Relaxed surfaces of Ni4SiB (Pm)

Miller indices refer to the conventional cell with roughly a = 6.0 Å, b = 2.8 Å, c = 10.4 Å, beta = 90.1°. A slab's termination, or an adsorbate's site, needn't be the most stable one. Unless it was free, the lattice is the bulk crystal's, which may come from another functional.

A (210) slab (18 B, 72 Ni and 18 Si atoms), relaxed in r2SCAN with the first 36 atoms held:
108
Lattice="8.2051 0 0 -0.01 10.3781 0 0 0 25.266" pbc="T T F"
B 3.71 3.878 11.137
Ni 5.727 3.864 11.105
B 7.755 9.093 11.088
Ni 1.595 9.152 11.082
Ni 0 3.598 11.503
Ni 2.153 5.111 11.599
Ni 6.281 7.795 11.625
Ni 4.151 9.108 11.553
Ni 6.286 10.376 11.633
Ni 2.233 2.599 11.672
Ni 0.326 0.956 11.805
Ni 4.524 5.889 11.897
Ni 0.418 7.049 11.895
Si 2.728 0.485 12.131
Ni 4.73 1.894 12.086
B 6.827 2.139 12.129
Si 6.833 5.543 12.137
Si 2.708 7.352 12.119
B 5.848 9.091 13.135
Ni 7.893 9.151 13.129
B 1.802 3.876 13.183
Ni 3.819 3.862 13.151
Ni 6.298 3.596 13.549
Ni 0.246 5.109 13.645
Ni 2.244 9.106 13.6
Ni 0.326 2.597 13.718
Ni 4.373 7.793 13.671
Ni 4.379 10.374 13.679
Ni 6.624 0.954 13.851
Ni 2.616 5.887 13.944
Ni 6.716 7.047 13.942
Ni 2.822 1.892 14.132
Si 0.821 0.483 14.177
B 4.919 2.138 14.175
Si 4.925 5.541 14.184
Si 0.801 7.35 14.165
Ni 1.366 3.776 7.118
B 7.623 3.981 7.181
B 3.423 9.117 7.159
Ni 5.355 9.181 7.187
Ni 5.948 5.089 7.539
Ni 1.885 7.894 7.52
Ni 7.934 9.11 7.546
Ni 6.094 2.683 7.588
Ni 3.782 3.599 7.596
Ni 1.898 10.371 7.558
Ni 4.173 0.903 7.843
Si 2.51 5.603 7.792
Ni 0.173 5.843 7.804
Ni 4.236 7.131 7.84
Si 6.566 7.313 7.802
Si 6.606 0.536 7.932
B 2.447 2.1 7.977
Ni 0.335 1.905 8.117
B 1.423 9.092 9.032
B 5.577 3.902 9.086
Ni 7.601 3.882 9.134
Ni 3.465 9.167 9.129
Ni 1.894 3.621 9.482
Ni 4.021 5.132 9.532
Ni 6.054 9.069 9.51
Ni 8.168 7.776 9.559
Ni 8.18 10.369 9.596
Ni 4.138 2.594 9.684
Ni 2.22 0.979 9.751
Ni 6.395 5.941 9.835
Ni 2.296 7.015 9.805
Si 4.665 0.481 10.092
Ni 6.635 1.884 10.051
B 0.535 2.155 10.12
Si 0.526 5.559 10.085
Si 4.586 7.35 10.08
Ni 1.871 3.865 15.212
B 8.049 3.876 15.233
B 3.898 9.083 15.171
Ni 5.943 9.143 15.197
Ni 4.334 3.605 15.567
Ni 0.291 9.097 15.65
Ni 2.431 7.799 15.744
Ni 6.57 2.637 15.795
Ni 6.507 5.107 15.751
Ni 2.445 10.343 15.767
Ni 4.672 0.992 15.866
Ni 0.784 1.861 16.037
Ni 0.651 5.898 15.957
Ni 4.764 7.044 15.954
Si 7.078 0.458 16.219
B 2.93 2.167 16.18
Si 2.983 5.52 16.284
Si 7.057 7.367 16.293
Ni 4.151 9.166 17.235
Ni 0.136 3.836 17.309
B 2.124 9.053 17.376
B 6.358 3.909 17.53
Ni 0.714 0.042 17.723
Ni 4.847 2.667 17.727
Ni 2.56 3.537 17.661
Ni 4.749 5.118 17.652
Ni 0.647 7.796 17.723
Ni 2.944 1.069 17.835
Ni 6.692 9.138 17.772
Ni 7.221 1.831 18.02
B 1.133 2.059 17.993
Ni 7.113 5.863 18.023
Ni 3.016 7.067 17.97
Si 5.28 0.534 18.171
Si 1.25 5.62 18.231
Si 5.301 7.305 18.231

A (11-3) slab (18 B, 72 Ni and 18 Si atoms), relaxed in r2SCAN with the first 36 atoms held:
108
Lattice="6.6218 0 0 3.0643 12.8637 0 0 0 25.2982" pbc="T T F"
Si 6.445 2.982 11.106
Si 5.275 7.317 11.081
B 7.991 9.399 11.125
Si 3.752 0.781 11.162
Ni 2.89 7.951 11.151
Ni 1.482 1.347 11.349
Ni 6.461 5.314 11.319
Ni 7.926 11.469 11.484
Ni 1.886 3.907 11.62
Ni 3.884 5.552 11.569
Ni 3.48 10.351 11.647
Ni 5.446 11.912 11.639
Ni 4.198 3.031 11.685
Ni 5.983 9.56 11.76
B 1.941 5.881 12.119
Ni 7.334 7.49 12.143
Ni 5.757 0.984 12.172
B 3.537 12.31 12.158
Si 4.094 8.815 13.127
Si 2.57 2.279 13.207
Si 5.263 4.48 13.151
Ni 8.33 9.449 13.197
B 6.809 10.897 13.17
Ni 6.922 2.845 13.395
Ni 5.279 6.813 13.365
Ni 3.68 0.104 13.529
Ni 2.702 7.05 13.615
Ni 1.2 0.547 13.685
Ni 3.016 4.529 13.73
Ni 7.326 5.405 13.666
Ni 8.92 11.849 13.693
Ni 4.801 11.058 13.805
B 5.913 0.944 14.204
Ni 4.575 2.483 14.217
B 7.381 7.379 14.164
Ni 6.152 8.988 14.189
Si 2.173 0.074 7.046
Si 7.549 4.416 7.056
Si 9.068 10.65 7.146
Ni 2.153 2.399 7.273
Ni 5.298 4.974 7.298
B 3.835 6.465 7.29
Ni 6.85 11.277 7.303
Ni 6.513 0.035 7.519
Ni 3.524 8.499 7.5
Ni 4.192 0.991 7.597
Ni 6.179 2.62 7.58
Ni 1.797 6.655 7.613
Ni 5.722 7.405 7.592
Ni 7.701 8.95 7.592
B 4.239 2.968 7.833
B 5.816 9.392 7.877
Ni 3.041 4.589 8.001
Ni 4.501 10.892 8.06
Si 1.021 1.43 8.99
Si 6.528 5.827 9.003
B 2.553 7.84 9.112
Si 8.02 12.131 9.072
Ni 1.054 3.768 9.312
Ni 4.158 6.396 9.251
Ni 5.759 12.674 9.334
Ni 3.105 2.39 9.526
Ni 5.068 4.004 9.519
Ni 2.48 9.922 9.463
Ni 4.696 8.857 9.564
Ni 6.645 10.375 9.551
Ni 5.418 1.485 9.667
Ni 7.173 8.024 9.721
B 3.142 4.351 10.069
Ni 1.916 5.968 10.084
B 4.758 10.783 10.124
Ni 3.404 12.312 10.101
Si 1.381 3.819 15.247
Si 4.105 5.942 15.175
Si 2.899 10.288 15.162
Ni 7.176 10.967 15.203
B 5.61 12.389 15.168
Ni 5.764 4.32 15.5
Ni 4.062 8.217 15.469
Ni 2.488 1.569 15.558
Ni 6.67 2.033 15.689
Ni 6.167 6.855 15.671
Ni 8.142 8.572 15.692
Ni 4.689 0.474 15.763
Ni 1.89 6.081 15.78
Ni 3.597 12.509 15.842
Ni 4.989 10.413 16.1
Ni 3.399 3.973 16.212
B 6.183 8.79 16.232
B 4.768 2.441 16.282
Ni 5.921 12.375 17.169
B 1.391 1.073 17.3
Ni 4.532 5.983 17.402
Ni 2.926 9.981 17.434
Ni 1.343 3.161 17.524
Si 6.741 5.272 17.466
Si 2.855 7.634 17.503
Si 8.243 11.927 17.491
Ni 6.897 10.06 17.633
Ni 3.482 1.868 17.726
Ni 7.219 7.498 17.715
Ni 5.991 1.25 17.766
Ni 4.969 8.562 17.786
Ni 5.242 3.569 17.853
B 4.935 10.576 18.048
Ni 2.254 5.441 18.093
B 3.257 3.781 18.178
Ni 3.798 12.159 18.225

A (001) slab (6 B, 24 Ni and 6 Si atoms), relaxed in r2SCAN with the first 19 atoms held:
36
Lattice="2.7973 0 0 0 6.0019 0 0 0 33.5758" pbc="T T F"
Ni 1.399 1.75 11.275
Ni 1.399 5.162 12.213
B 0 0.723 12.458
Ni 0 3.053 12.918
Ni 1.399 1.304 13.917
B 1.399 3.768 14.196
Ni 0 5.221 14.182
Ni 0 2.944 15.429
Si 0 0.731 15.862
Ni 1.399 4.88 16.208
Ni 1.399 1.875 17.368
Si 0 3.702 17.671
Ni 0 5.979 18.113
B 1.399 0.689 19.411
Ni 1.399 4.372 19.426
Ni 0 2.18 19.471
Ni 0 5.987 20.694
Si 0 3.716 21.182
Ni 1.399 1.736 21.653
Ni 1.399 1.979 7.139
Si 0 3.737 7.239
Ni 0 5.998 7.73
B 1.399 0.705 9.001
Ni 1.399 4.392 9.018
Ni 0 2.187 9.134
Ni 0 5.993 10.315
Si 0 3.736 10.799
Ni 1.399 5.141 22.585
B 0 0.701 22.836
Ni 0 3.032 23.29
Ni 1.399 1.289 24.298
Ni 0 5.194 24.54
B 1.399 3.755 24.597
Ni 0 2.931 25.788
Si 0 0.725 26.271
Ni 1.399 4.946 26.489

A (100) slab (6 B, 24 Ni and 6 Si atoms), relaxed in r2SCAN with the first 14 atoms held:
36
Lattice="2.7973 0 0 0 10.3781 0 0 0 25.226" pbc="T T F"
B 1.399 1.284 10.742
Si 0 4.834 10.78
B 0 8.237 10.768
Ni 1.399 6.78 11.35
Ni 1.399 9.422 11.793
Ni 1.399 3.329 11.926
Ni 0 1.227 12.234
Ni 0 5.269 12.992
Ni 0 7.781 13.098
Si 0 3.029 13.754
B 1.399 6.503 13.814
Si 0 9.896 13.772
Ni 1.399 1.274 14.425
Ni 1.399 4.494 14.93
Ni 0 5.249 7.072
Ni 0 7.753 7.194
Si 0 3.052 7.671
B 1.399 6.46 7.785
Si 0 9.894 7.781
Ni 1.399 1.304 8.302
Ni 1.399 4.476 8.942
Ni 1.399 8.481 9.244
Ni 0 6.509 9.294
Ni 0 0.036 10.021
Ni 0 2.569 10.003
Ni 1.399 8.47 15.16
Ni 0 6.485 15.263
Ni 0 0.005 16.005
Ni 0 2.601 16.004
B 0 8.236 16.721
B 1.399 1.312 16.767
Si 0 4.856 16.955
Ni 1.399 6.829 17.283
Ni 1.399 9.338 17.642
Ni 1.399 3.263 17.853
Ni 0 1.149 18.147
